Relaxed surfaces of CaNi3O7 (R-3)

Miller indices refer to the conventional cell with roughly a = 7.4 Å, c = 15.5 Å. A slab's termination, or an adsorbate's site, needn't be the most stable one. Unless it was free, the lattice is the bulk crystal's, which may come from another functional.

A (3-2-15) slab (12 Ca, 36 Ni and 84 O atoms), relaxed in r2SCAN+rVV10+U:
132
Lattice="6.7231 0 0 2.7209 18.9916 0 0 0 25.4867" pbc="T T F"
O 4.408 10.473 7.71
O 6.506 0.027 7.776
O 5.889 2.724 7.814
O 2.967 4.836 7.811
O 4.703 7.96 7.825
O 3.818 13.952 7.948
Ca 4.576 18.148 7.908
O 3.503 2.122 8.049
O 2.343 7.521 8.021
Ni 3.362 9.191 8.032
O 7.451 15.806 8.028
O 6.837 18.516 8.034
Ni 5.092 1.139 8.058
Ni 4.4 3.793 8.059
O 5.321 5.319 8.071
Ni 3.853 6.458 8.078
O 1.841 10.192 8.06
O 8.039 13.188 8.103
Ni 2.302 14.681 8.122
O 3.137 16.432 8.096
Ni 8.359 17.426 8.069
Ca 0.777 4.441 8.43
Ca 4.638 12.225 9.081
O 5.652 16.852 9.719
O 4.359 3.557 9.827
O 3.648 6.575 9.836
O 3.075 9.147 9.831
Ni 1.604 10.271 9.828
O 2.354 0.448 9.904
O 4.82 1.025 9.887
Ni 3.288 2.112 9.888
Ni 2.093 7.513 9.857
O 7.353 8.66 9.904
O 6.852 11.417 9.889
Ni 7.83 12.975 9.903
O 6.221 14.051 9.947
O 8.668 14.659 9.901
Ni 7.1 15.705 9.867
Ni 6.606 18.411 9.947
O 1.728 3.048 9.95
O 1.057 6.034 9.99
O 2.541 11.846 10.015
O 8.084 17.279 9.951
Ca 3.566 16.258 10.499
Ca 4.581 5.222 11.319
O 5.711 9.732 11.634
O 1.967 7.512 11.718
O 7.051 15.53 11.686
O 6.42 18.524 11.74
Ni 2.105 0.433 11.783
O 0.613 1.547 11.822
O 3.053 2.097 11.751
Ni 1.553 3.165 11.752
O 6.789 4.307 11.828
Ni 1.046 5.877 11.807
Ni 7.128 8.609 11.753
O 8.103 10.168 11.767
Ni 6.608 11.324 11.786
O 5.1 12.385 11.79
O 7.546 12.924 11.756
Ni 6.049 14.021 11.809
O 2.464 4.749 11.905
O 6.194 6.96 11.867
O 4.472 14.919 11.913
O 3.807 17.947 11.903
Ca 3.615 9.283 12.228
Ca 7.269 17.096 13.259
O 1.969 0.428 13.62
O 5.699 2.638 13.582
O 7.077 8.432 13.584
O 6.412 11.46 13.574
Ni 0.394 1.51 13.68
O 1.374 3.08 13.659
Ni 6.61 4.222 13.735
O 5.11 5.291 13.736
O 7.55 5.84 13.665
Ni 6.058 6.954 13.704
O 4.464 7.854 13.746
Ni 4.835 12.358 13.678
O 3.338 13.455 13.731
O 5.784 13.994 13.697
Ni 4.276 15.055 13.701
O 2.781 16.211 13.72
Ni 3.756 17.77 13.734
O 3.833 10.849 13.8
O 8.917 18.867 13.769
O 5.173 16.647 13.852
Ca 3.581 2.165 14.168
Ca 7.318 10.121 14.987
O 0.383 1.354 15.497
O 6.435 4.339 15.536
Ni 4.278 7.968 15.539
O 2.8 9.099 15.535
O 4.663 12.328 15.539
O 8.343 14.532 15.472
Ni 4.875 5.275 15.598
O 3.342 6.362 15.599
O 5.809 6.939 15.583
Ni 3.784 10.674 15.62
O 2.216 11.72 15.586
Ni 3.053 13.404 15.584
O 4.032 14.962 15.598
O 3.531 17.719 15.583
Ni 8.791 18.866 15.63
O 4.515 0.812 15.65
O 3.804 3.831 15.66
Ni 2.557 16.108 15.658
O 7.808 17.232 15.656
O 5.232 9.527 15.768
Ca 6.246 14.154 16.405
Ca 0.663 2.946 17.056
Ni 4.31 0.929 17.409
O 2.842 2.068 17.416
Ni 3.763 3.594 17.428
O 4.66 5.265 17.437
Ni 3.071 6.248 17.429
Ni 2.525 8.952 17.418
O 7.747 9.947 17.391
Ni 1.859 11.698 17.364
O 2.845 13.191 17.384
O 2.32 16.187 17.426
O 4.047 7.863 17.452
O 3.433 10.573 17.459
O 7.066 12.427 17.539
Ni 7.522 17.188 17.455
O 8.54 18.857 17.466
Ca 6.308 8.231 17.579
O 5.196 2.551 17.676
O 2.273 4.663 17.672
O 1.656 7.36 17.711
O 6.181 18.419 17.661
O 6.476 15.906 17.776

A (2-1-13) slab (8 Ca, 24 Ni and 56 O atoms), relaxed in r2SCAN+rVV10+U:
88
Lattice="6.7231 0 0 2.7209 12.0592 0 0 0 26.8394" pbc="T T F"
O 4.377 3.98 7.486
O 1.837 3.679 7.786
O 4.714 1.45 7.912
Ni 3.359 2.677 7.924
O 2.352 1.03 8.173
O 5.71 10.397 8.36
Ni 6.587 12.055 8.387
O 8.055 10.918 8.559
O 1.928 8.313 8.741
Ca 4.698 5.696 8.76
Ni 7.14 9.408 8.773
O 6.222 7.733 9.016
Ca 3.51 10.159 9.044
O 2.533 5.678 9.32
Ni 7.849 6.781 9.253
O 6.873 5.19 9.436
Ni 1.623 4.06 9.519
O 3.092 2.953 9.701
O 0.655 2.486 9.851
Ni 2.109 1.332 9.982
O 3.658 0.395 10.107
O 3.784 11.959 10.344
O 7.078 9.463 10.558
Ni 6.009 8.043 10.848
O 4.447 8.98 10.752
O 7.534 6.969 11.037
O 5.085 6.404 11.111
Ni 6.615 5.371 11.314
O 5.714 3.797 11.4
O 1.395 4.261 11.466
Ni 7.14 2.709 11.687
O 1.972 1.623 11.825
Ca 7.308 11.339 11.773
O 6.202 1.105 12.056
Ca 3.606 3.417 12.078
Ni 1.05 0.021 12.164
O 2.789 10.535 12.424
O 5.187 10.974 12.427
Ni 4.271 9.386 12.516
O 5.771 8.329 12.679
O 3.33 7.802 12.835
Ni 4.822 6.686 12.965
O 6.413 5.794 13.062
O 3.801 5.247 13.317
O 7.083 2.828 13.522
O 4.471 2.281 13.778
Ni 6.062 1.388 13.874
O 0.831 0.273 14.005
O 7.834 11.804 14.16
Ni 2.61 10.748 14.323
O 8.418 9.159 14.412
O 4.093 9.599 14.415
Ni 3.11 8.053 14.675
Ca 7.278 4.658 14.761
O 4.682 6.969 14.783
O 2.189 6.451 15.014
Ca 6.297 8.795 15.066
Ni 3.743 5.365 15.152
O 2.766 3.814 15.373
O 5.17 4.278 15.44
Ni 4.269 2.704 15.525
O 5.799 1.67 15.729
O 3.35 1.106 15.803
Ni 4.874 0.032 15.992
O 9.158 11.154 16.087
O 6.526 10.67 16.282
O 3.098 8.175 16.495
O 7.226 7.679 16.732
Ni 2.052 6.743 16.857
O 3.506 5.589 16.989
O 7.792 5.122 17.138
Ni 2.538 4.015 17.32
O 4.011 2.885 17.404
O 1.628 2.396 17.52
Ni 3.035 1.293 17.587
O 4.662 0.342 17.824
Ca 3.371 9.975 17.795
Ca 6.186 2.378 18.079
Ni 6.465 10.726 18.066
O 4.954 11.82 18.098
O 5.55 9.216 18.28
Ni 7.018 8.079 18.452
O 7.895 9.737 18.48
O 1.809 7.045 18.667
Ni 7.525 5.398 18.916
O 6.169 6.625 18.928
O 2.324 4.396 19.053
O 6.507 4.094 19.353

A (02-27) slab (12 Ca, 36 Ni and 84 O atoms), relaxed in r2SCAN+rVV10+U:
132
Lattice="7.3358 0 0 3.6679 18.1325 0 0 0 25.9257" pbc="T T F"
O 4.63 11.156 7.585
O 3.75 13.45 7.889
Ni 5.416 12.79 7.97
O 1.583 2.444 8.137
O 2.082 10.207 8.097
O 6.12 14.389 8.14
Ni 3.004 11.847 8.193
O 4.92 3.923 8.417
Ca 7.459 7.398 8.447
O 6.725 9.59 8.394
Ca 4.401 15.636 8.422
O 3.91 4.816 8.45
O 1.066 5.201 8.47
O 6.309 1.698 8.563
O 8.738 12.539 8.572
Ni 2.277 3.938 8.667
Ni 7.83 10.988 8.707
O 3.662 0.663 8.796
Ni 4.695 2.222 9.108
O 4.192 8.79 9.11
Ni 5.225 10.331 9.173
O 6.334 11.86 9.29
O 4.681 17.996 9.276
Ni 2.075 1.386 9.548
O 1.749 8.021 9.694
O 9.502 17.153 9.694
Ni 2.624 9.61 9.754
O 3.657 11.163 9.788
O 3.134 2.842 9.874
Ca 7.443 14.094 9.915
Ni 6.836 0.655 10.01
Ca 7.054 4.075 10.006
O 6.756 16.442 10.026
O 6.182 7.111 10.237
O 8.521 10.574 10.319
Ni 7.873 17.86 10.339
O 0.625 2.018 10.484
O 5.212 1.328 10.666
O 4.256 15.575 10.702
O 3.643 6.571 10.777
Ni 4.723 8.097 10.765
O 5.596 9.69 10.85
Ni 5.272 17.118 10.906
O 2.693 0.47 11.104
O 9.148 14.729 11.192
O 8.329 5.859 11.34
Ni 9.981 16.356 11.344
Ni 2.081 7.404 11.36
O 3.141 8.928 11.431
O 3.686 17.866 11.552
O 6.21 13.877 11.824
O 5.765 5.091 11.872
Ni 6.807 6.706 11.936
O 8.513 17.225 11.904
O 7.907 8.144 12.099
Ca 3.619 2.41 12.173
Ca 7.274 10.329 12.153
O 3.05 4.532 12.306
O 3.703 13.265 12.312
Ni 4.754 14.812 12.368
Ni 4.165 5.937 12.456
O 5.217 7.535 12.474
O 5.629 16.397 12.512
O 8.352 12.524 12.85
O 7.863 3.715 12.933
Ni 9.459 14.083 12.864
O 10.476 15.603 12.993
Ni 1.545 5.234 13.061
O 2.652 6.793 13.076
O 5.375 2.92 13.414
O 5.787 11.783 13.451
Ni 6.839 13.381 13.47
Ni 6.25 4.506 13.557
O 7.301 6.053 13.614
O 7.954 14.786 13.62
Ca 3.73 8.989 13.773
O 3.097 11.174 13.827
Ca 7.384 16.908 13.753
O 2.491 2.093 14.021
Ni 4.196 12.611 13.99
O 4.793 5.441 14.101
O 5.238 14.226 14.054
O 7.317 1.451 14.374
O 7.863 10.389 14.494
Ni 1.023 2.962 14.581
Ni 8.923 11.914 14.565
O 10.011 13.459 14.586
O 1.856 4.589 14.734
O 4.642 0.715 14.822
Ni 5.732 2.2 15.019
O 5.407 9.628 15.076
O 7.361 12.746 15.148
O 6.748 3.742 15.224
Ni 6.281 11.22 15.161
O 5.792 17.99 15.26
O 10.379 17.3 15.441
Ni 3.131 1.458 15.587
O 2.483 8.743 15.607
O 4.821 12.206 15.688
Ni 0.5 0.53 15.916
O 4.247 2.876 15.9
Ca 3.95 15.243 15.919
Ca 3.561 5.224 16.01
O 7.347 8.155 16.138
O 7.87 16.476 16.052
O 1.502 2.165 16.232
Ni 8.38 9.708 16.172
O 9.255 11.297 16.232
Ni 8.929 17.931 16.378
O 6.323 1.322 16.65
O 4.669 7.458 16.635
Ni 5.778 8.987 16.752
O 6.812 10.528 16.815
Ni 6.309 17.096 16.818
O 3.674 0.523 17.13
Ni 3.174 8.33 17.218
Ni 8.727 15.379 17.259
O 2.266 6.779 17.354
O 4.695 17.62 17.363
Ca 6.603 3.682 17.503
O 4.279 9.727 17.531
Ca 3.545 11.919 17.478
O 9.938 14.117 17.456
O 7.093 14.502 17.475
O 6.083 15.395 17.509
Ni 7.999 7.471 17.733
O 4.883 4.929 17.785
O 8.921 9.111 17.828
O 9.421 16.874 17.789
O 7.253 5.868 18.037
Ni 5.587 6.528 17.955
O 6.373 8.162 18.341

A (11-23) slab (8 Ca, 24 Ni and 56 O atoms), relaxed in r2SCAN+rVV10+U:
88
Lattice="6.7231 0 0 -2.7209 12.0592 0 0 0 26.8107" pbc="T T F"
O 0.631 11.271 7.44
O 0.388 3.201 7.97
O 4.746 3.812 8.237
O 1.438 5.809 8.212
Ni 0.547 9.604 8.18
Ni 2.167 11.551 8.386
O 5.376 4.958 8.533
O 2.756 8.304 8.65
Ni 5.785 2.387 8.849
O 0.164 8.002 8.809
Ca 4.798 7.213 8.946
O 3.715 10.834 8.877
O 4.354 1.097 9.064
Ni 0.511 4.554 9.121
Ca -0.751 12.045 9.17
Ni 1.618 7.106 9.499
O 1.315 10.481 9.549
O 0.291 1.285 9.669
O 1.96 3.73 9.895
Ni 2.86 9.57 10.038
O -0.513 3.371 10.323
O 3.171 6.28 10.308
O 0.649 5.816 10.507
O 4.35 8.753 10.712
Ni 0.957 2.476 10.941
O 1.884 8.311 10.957
Ni 2.233 4.975 11.259
O -1.168 11.234 11.26
Ca 4.866 0.646 11.491
O 2.997 10.652 11.515
O 2.516 1.621 11.555
Ni 3.351 7.478 11.73
O 3.683 4.039 11.858
Ca -0.921 4.819 12.115
Ni -2.146 9.975 12.126
O 0.146 1.393 12.171
O 1.304 3.769 12.295
O 4.929 6.81 12.356
O 2.297 6.268 12.546
Ni 1.618 0.41 12.616
O -0.637 9.128 12.8
Ni 2.825 2.89 13
O 3.656 8.678 13.188
O 0.519 11.684 13.227
O 4.349 2.053 13.623
O -1.959 11.106 13.583
Ni -1.543 7.841 13.811
O 1.918 1.603 14.01
Ni -0.337 10.321 14.194
O 5.707 4.463 14.264
O 3.076 3.921 14.455
O -0.023 6.962 14.515
O 1.135 9.338 14.64
Ni 3.427 0.756 14.684
Ca 2.202 5.912 14.696
O 4.321 6.692 14.953
Ni 4.653 3.253 15.081
O 5.007 0.079 15.295
O -1.235 9.11 15.256
Ca 3.138 10.085 15.32
Ni -0.952 5.756 15.552
O -0.271 11.556 15.55
O 6.12 2.42 15.854
Ni 0.325 8.255 15.869
O 3.654 1.978 16.099
O 0.632 4.915 16.304
O 4.833 4.451 16.503
O 1.794 7.36 16.488
Ni 5.145 1.161 16.772
O -0.679 7.001 16.915
O 0.99 9.446 17.142
O -0.034 0.25 17.262
Ni -0.337 3.625 17.312
Ca -0.689 10.745 17.641
Ni 0.77 6.177 17.689
O 3.65 9.634 17.747
Ca 3.206 3.518 17.865
O 1.568 11.956 17.934
O 1.117 2.729 18.001
Ni 2.219 8.344 17.962
O 5.248 2.427 18.16
O 2.628 5.773 18.278
Ni 3.116 11.239 18.425
Ni 0.735 1.127 18.631
O -0.157 4.922 18.598
O 3.258 6.919 18.574
O 0.894 7.53 18.841
O -2.07 11.519 19.371

A (11-23) slab (12 Ca, 36 Ni and 84 O atoms), relaxed in r2SCAN+rVV10+U:
132
Lattice="6.7231 0 0 -2.7209 12.0592 0 0 0 32.8134" pbc="T T F"
O 0.641 11.268 7.43
O 0.394 3.206 7.975
O 4.746 3.8 8.235
O 1.428 5.81 8.219
Ni 0.549 9.603 8.174
Ni 2.177 11.546 8.376
O 5.37 4.95 8.534
O 2.758 8.292 8.649
Ni 5.792 2.383 8.845
O 0.162 8.005 8.809
O 3.726 10.825 8.861
Ca 4.801 7.198 8.953
O 4.362 1.089 9.059
Ni 0.504 4.557 9.13
Ca -0.74 12.05 9.153
Ni 1.613 7.105 9.503
O 1.326 10.478 9.539
O 0.303 1.286 9.661
O 1.955 3.744 9.908
Ni 2.87 9.564 10.027
O -0.518 3.362 10.327
O 3.159 6.272 10.317
O 0.634 5.823 10.515
O 4.359 8.742 10.699
Ni 0.96 2.477 10.941
O 1.886 8.315 10.954
O -1.129 11.228 11.246
Ni 2.216 4.986 11.279
Ca 4.868 0.652 11.48
O 3.023 10.66 11.494
O 2.529 1.633 11.555
Ni 3.349 7.472 11.728
O 3.665 4.055 11.878
Ca -0.934 4.814 12.126
Ni -2.123 9.974 12.102
O 0.157 1.38 12.159
O 1.284 3.768 12.302
O 4.93 6.809 12.354
Ni 1.636 0.41 12.604
O 2.291 6.277 12.577
O -0.629 9.128 12.838
Ni 2.805 2.905 13.01
O 3.642 8.686 13.147
O 0.528 11.673 13.259
O -1.963 11.123 13.542
O 4.334 2.073 13.628
Ni -1.576 7.851 13.816
O 1.91 1.601 14.006
Ni -0.385 10.329 14.245
O 5.64 4.493 14.279
O 3.017 3.934 14.475
O -0.082 6.995 14.588
Ni 3.419 0.77 14.693
Ca 2.158 5.982 14.778
O 4.256 6.717 14.95
O 1.022 9.384 14.884
Ni 4.605 3.26 15.089
Ca 3.113 10.13 15.057
O -1.368 9.117 15.234
O 5.006 0.111 15.322
O -0.325 11.607 15.549
Ni -1.05 5.776 15.575
O 6.103 2.43 15.828
Ni 0.115 8.264 16.014
O 3.664 1.965 16.126
O 0.533 4.977 16.296
O 4.75 4.426 16.517
O 1.62 7.438 16.687
Ni 5.169 1.139 16.799
O -0.82 6.972 16.985
Ni -0.39 3.626 17.238
O 2.888 9.855 17.264
O 0.277 9.291 17.491
O 6.652 0.286 17.579
Ni 0.679 6.143 17.724
Ca -0.551 11.332 17.757
O 4.261 0.019 17.93
O 1.028 2.685 17.864
Ca 3.125 3.421 18.036
Ni 1.865 8.633 18.121
O 5.365 2.407 18.226
O 2.266 5.469 18.338
O -0.357 4.91 18.535
Ni 2.947 11.133 18.568
O 3.373 7.802 18.807
Ni 0.136 1.551 18.997
O 0.95 7.329 19.186
O -2.197 10.339 19.271
O 2.034 9.788 19.554
O 1.642 0.717 19.666
Ni 2.478 6.498 19.803
O 5.913 0.275 19.975
O 2.993 3.126 20.237
Ni 3.647 8.993 20.21
O 0.354 2.594 20.46
O 3.999 5.634 20.512
Ca -0.506 4.588 20.688
O -1.597 8.023 20.654
Ni -2.037 11.488 20.711
O 1.618 5.347 20.935
Ni 1.935 1.93 21.085
O 2.755 7.77 21.258
Ca 0.415 8.75 21.334
O -0.46 10.801 21.32
Ni 3.067 4.417 21.534
O 3.691 10.234 21.567
O 3.397 1.088 21.859
Ni 4.324 6.926 21.873
O 0.924 0.661 22.114
O 4.649 3.579 22.298
O 2.124 3.13 22.496
O -0.922 6.041 22.486
Ni -0.307 11.898 22.786
O 3.328 5.659 22.906
O -1.743 8.117 23.152
Ni 3.67 2.298 23.311
O 1.236 10.984 23.274
Ni 4.78 4.846 23.684
Ca 3.302 9.412 23.66
O 0.921 8.314 23.754
Ca 0.483 2.205 23.86
O 5.121 1.398 24.005
Ni -0.509 7.019 23.968
O -1.163 10.637 23.953
O 2.525 1.111 24.164
O -0.087 4.453 24.28
Ni 0.385 9.916 24.438
O 3.856 3.593 24.595
O 0.537 5.602 24.578
Ni 2.013 11.859 24.64
O 4.89 6.197 24.838
O 1.921 10.194 25.384

A (3-1-24) slab (10 Ca, 30 Ni and 70 O atoms), relaxed in r2SCAN+rVV10+U:
110
Lattice="6.7231 0 0 -1.2812 17.6813 0 0 0 26.7054" pbc="T T F"
O 4.387 4.461 7.569
O 1.836 4.15 7.872
Ni 3.382 3.231 8.199
O 4.743 2.033 8.402
O -0.529 8.255 8.428
Ca 4.625 6.436 8.52
O 2.377 1.645 8.711
Ni 0.975 7.381 8.83
O 2.443 6.406 8.978
Ni 3.889 0.671 9.097
O 0.069 5.859 9.241
O 1.721 16.723 9.342
O 4.073 17.257 9.44
Ni 1.593 4.813 9.518
O 0.348 10.364 9.637
O 4.467 9.961 9.826
O 3.083 3.801 9.896
Ni 3.148 15.816 9.917
O 0.651 3.324 10.12
Ni 6.003 9.048 10.077
O 4.65 14.718 10.065
Ca -0.484 16.595 10.054
O 2.206 14.229 10.438
Ni 2.122 2.236 10.451
O 0.77 7.958 10.511
Ca 0.652 12.246 10.538
O 3.679 1.35 10.727
O 5.041 7.41 10.695
Ni 3.819 13.296 10.811
O 5.202 12.197 11.016
O 1.085 0.884 11.052
Ni -0.151 6.439 11.072
O 2.819 11.778 11.259
O 5.7 4.882 11.443
O 1.379 5.369 11.39
Ni 4.289 10.642 11.491
O 3.092 16.179 11.665
Ni 0.415 3.875 11.893
O 5.761 9.625 11.867
O 0.458 15.734 11.944
O 3.341 9.152 12.099
O 1.977 2.833 12.216
Ca 3.585 4.678 12.161
Ni 2.021 14.834 12.194
Ni 4.814 8.059 12.43
O 6.212 2.355 12.525
O 3.536 13.787 12.543
Ca 4.601 0.556 12.577
O -0.332 7.176 12.701
O 1.082 13.273 12.747
Ni 1.049 1.317 12.829
O 3.777 6.703 13.038
Ni 2.603 12.261 13.089
O 2.474 0.282 13.277
O -1.214 17.508 13.331
O 1.687 10.732 13.428
O 4.094 11.187 13.375
Ni 0.277 16.434 13.617
O 0.384 4.311 13.668
Ni 3.112 9.698 13.876
O 4.493 3.838 14.004
O 1.797 15.423 13.958
Ca -0.44 10.458 14.129
O 4.672 8.659 14.18
O -0.657 14.908 14.162
Ni 6.07 2.955 14.275
Ca 0.576 6.336 14.544
O 2.183 8.181 14.49
Ni 0.858 13.861 14.511
O 0.82 1.862 14.607
O 5.123 1.39 14.839
Ni 3.746 7.139 14.813
O 2.421 12.961 14.761
O -0.213 12.516 15.04
Ni 6.595 0.372 15.214
O 2.782 5.645 15.316
O 5.184 6.132 15.263
O 0.061 16.918 15.447
Ni 4.311 4.575 15.633
O 3.075 10.13 15.654
O 4.401 16.498 15.69
Ni -0.94 15.4 15.894
O 5.842 3.604 16.011
O 0.482 9.664 15.978
O 3.391 3.056 16.195
Ca 2.228 16.45 16.168
Ni 2.039 8.778 16.255
O 0.674 14.466 16.268
Ni 4.88 1.966 16.628
O 3.51 7.69 16.585
O 4.953 13.978 16.64
Ca 3.364 12.1 16.651
O 1.078 7.213 16.809
Ni -0.269 12.88 16.788
O 6.417 1.053 16.879
O 3.812 0.65 17.069
Ni 2.568 6.201 17.187
O 5.53 11.438 17.265
O 1.158 11.972 17.364
O 4.091 5.155 17.465
Ni 0.271 10.343 17.608
O 1.717 4.608 17.727
Ni 3.186 3.634 17.875
O 1.784 9.369 17.995
Ca 6.259 4.579 18.185
O 4.689 2.759 18.277
O -0.583 8.981 18.304
Ni 0.779 7.783 18.507
O 2.325 6.864 18.833
O -0.226 6.553 19.137

A (3-1-21) slab (10 Ca, 30 Ni and 70 O atoms), relaxed in r2SCAN+rVV10+U:
110
Lattice="6.7231 0 0 -1.4397 15.2493 0 0 0 26.6579" pbc="T T F"
O 5.047 7.003 7.229
O 5.787 8.023 7.596
O 0.499 1.709 7.692
O 4.336 4.072 7.826
O -1.062 13.438 7.762
Ni -0.894 15.2 7.826
Ni 5.095 5.482 8.225
O 3.216 12.996 8.32
Ni 3.255 11.245 8.515
O 2.924 9.539 8.557
Ca 0.363 11.982 8.59
O 2.079 0.209 8.807
Ni 1.84 2.129 8.842
O 1.18 3.754 8.854
Ni -0.042 7.954 9.13
O 0.363 9.711 9.08
Ca 5.669 2.625 9.213
O -0.185 6.123 9.188
Ni 4.693 13.349 9.394
O 4.831 15.226 9.429
O 4.794 11.529 9.572
O 4.178 6.06 9.652
O 3.419 2.276 9.793
O 2.096 11.404 10.049
Ca 2.07 5.33 10.068
Ni 1.906 9.578 10.066
O 1.53 7.766 10.164
O -0.348 13.444 10.299
Ni 1.143 0.032 10.443
O 1.106 1.903 10.474
Ni 5.596 5.973 10.793
O 5.832 7.837 10.795
O 5.498 4.143 10.91
O 3.707 13.287 10.935
Ni 3.684 11.483 11.138
O 3.409 9.621 11.21
O 2.651 0.214 11.541
Ni 2.721 2.149 11.487
O 2.875 3.952 11.681
O 0.448 5.977 11.846
Ni 0.647 7.809 11.833
O 0.936 9.651 11.762
Ca 0.425 11.993 11.903
O 0.289 0.174 12.057
O 5.053 11.402 12.302
O 4.693 5.828 12.439
Ca 3.451 14.901 12.443
O 4.294 2.128 12.455
Ni 4.54 3.99 12.456
O 2.238 7.845 12.738
O 2.657 11.541 12.673
Ni 2.448 9.647 12.804
Ni 1.722 0.156 13.16
O 1.906 1.998 13.16
O -0.408 7.705 13.308
O 0.249 13.593 13.35
O 6.098 4.051 13.498
Ni -0.441 5.893 13.498
Ni 4.116 11.652 13.854
O 4.327 13.454 13.92
O 3.907 9.757 13.984
O 3.311 0.222 14.219
Ni 3.464 2.06 14.202
O 3.71 3.921 14.203
Ca 3.114 6.397 14.215
O 1.511 9.896 14.356
O 0.992 5.875 14.601
O 0.833 0.072 14.812
Ca -0.584 9.306 14.755
Ni -0.806 13.489 14.825
O -1.094 11.647 14.896
O 5.13 2.097 14.977
O 5.353 5.835 15.117
Ni 5.283 3.9 15.171
O 3.156 11.677 15.448
Ni 2.88 9.815 15.52
O 2.506 1.906 15.748
O 2.858 8.011 15.723
Ni 2.409 0.076 15.865
O 0.733 13.461 15.863
O 0.175 4.146 16.183
Ni 0.138 6.018 16.215
O 0.189 7.854 16.359
O 5.035 13.533 16.494
Ca 5.934 0.719 16.59
O 4.469 9.895 16.609
Ni 4.658 11.721 16.591
O 4.585 3.773 16.865
O 2.386 15.238 17.006
O 1.771 9.769 17.086
O 1.734 6.073 17.229
Ni 1.871 7.95 17.264
Ca 2.335 3.425 17.445
Ni -0.116 13.345 17.528
O 0.027 15.175 17.47
O -0.521 11.587 17.578
O 0.101 2.295 17.804
Ni 6.164 3.92 17.816
O 5.926 5.84 17.851
Ca -0.522 9.316 18.068
Ni 3.309 10.054 18.143
O 3.641 11.76 18.101
O 3.349 8.303 18.338
Ni 2.909 0.567 18.433
O 3.669 1.978 18.832
Ni 0.736 6.098 18.832
O 0.904 7.86 18.896
O 0.783 4.34 18.966
O 0.777 13.275 19.062
O 1.517 14.296 19.429

A (12-32) slab (10 Ca, 30 Ni and 70 O atoms), relaxed in r2SCAN+rVV10+U:
110
Lattice="9.9506 0 0 -3.6768 10.6521 0 0 0 28.518" pbc="T T F"
O 0.78 7.513 7.407
Ni 2.362 7.873 8.004
O -1.624 6.623 8.416
O 4.133 8.037 8.432
Ni 0.089 6.706 8.896
O 2.187 9.346 9.046
O 6.176 5.34 9.106
O 2.003 0.163 9.222
Ca -2.381 8.761 9.165
O 1.937 6.814 9.409
Ni 3.964 9.433 9.576
O -0.192 1.492 9.763
Ni 7.69 5.618 9.841
Ca 4.278 6.148 10.005
O -0.166 8.175 10.026
O 5.681 9.605 10.022
Ni 1.571 1.505 10.222
O 3.365 4.199 10.313
O -0.433 5.701 10.333
Ni 1.63 8.335 10.549
O 7.412 0.31 10.651
O 3.317 1.716 10.808
O 7.49 7.049 10.946
Ni 9.199 0.417 11.117
O 3.394 8.4 11.053
O 1.289 3.057 11.266
O 7.297 4.612 11.328
Ca 6.587 2.506 11.407
Ni -0.648 7.147 11.507
O 1.482 9.85 11.512
O 1.02 0.598 11.675
Ni 3.074 3.245 11.735
O 1.12 7.21 11.865
O 5.136 5.982 12.092
Ni 3.194 9.911 12.17
O 8.865 1.901 12.272
O 4.792 3.323 12.399
Ni 6.908 6.032 12.442
Ca 3.286 0.048 12.452
O -1.087 8.563 12.558
O 4.979 10.078 12.634
Ni 0.74 2.13 12.779
O 2.865 4.737 12.965
O -1.201 6.168 12.983
O 6.598 0.743 13.215
O 2.503 2.203 13.298
Ni 4.643 4.817 13.422
O 6.698 7.484 13.602
O 2.83 9.004 13.69
Ni 8.425 0.89 13.76
O 0.612 3.634 13.774
Ca 2.136 6.887 13.838
O 6.458 5.015 13.899
O 0.236 0.974 14.113
Ni -1.458 7.643 14.087
Ni 2.323 3.669 14.431
O 0.63 10.338 14.405
O 4.358 6.297 14.619
Ca -1.27 4.424 14.68
O 0.253 7.678 14.744
O 7.986 2.307 14.828
Ni 2.391 10.422 14.758
O 4.118 3.828 14.916
Ni 6.173 6.494 15.095
O -1.637 9.108 15.22
O 4.218 10.568 15.303
O 2.067 5.144 15.535
O -2 6.574 15.553
Ni 0.126 9.181 15.739
O 5.837 1.234 15.884
O 1.953 2.749 15.96
Ca 1.256 0.611 16.066
Ni 3.908 5.279 16.076
O 6.024 7.988 16.119
O 1.952 9.41 16.246
Ni 7.622 1.4 16.348
O 5.68 5.329 16.426
O -0.255 4.101 16.653
O 3.522 0.061 16.843
Ni -2.208 8.066 16.783
O 9.334 1.462 17.006
Ni 1.514 4.164 17.01
Ca 4.229 8.806 17.111
O 3.519 6.699 17.19
O -0.423 8.254 17.252
Ni 5.294 0.242 17.401
O 7.422 2.912 17.464
O 3.326 4.263 17.572
O -2.451 9.596 17.71
O 7.081 0.349 17.867
Ni -0.764 2.976 17.969
O 1.299 5.61 18.185
O 7.451 7.112 18.205
Ni -0.706 9.807 18.296
O 5.135 1.707 18.496
O 1.031 3.137 18.492
Ca 6.538 5.164 18.513
Ni 3.126 5.693 18.677
O 1.058 9.82 18.755
Ni 6.852 1.878 18.942
O -1.071 4.498 19.109
O 2.539 0.496 19.296
Ca 3.246 2.55 19.353
O 4.64 5.971 19.412
O 8.629 1.965 19.472
Ni 0.776 4.605 19.622
O 6.684 3.274 20.086
O 2.49 4.688 20.102
Ni 8.454 3.438 20.514
O 0.086 3.799 21.111
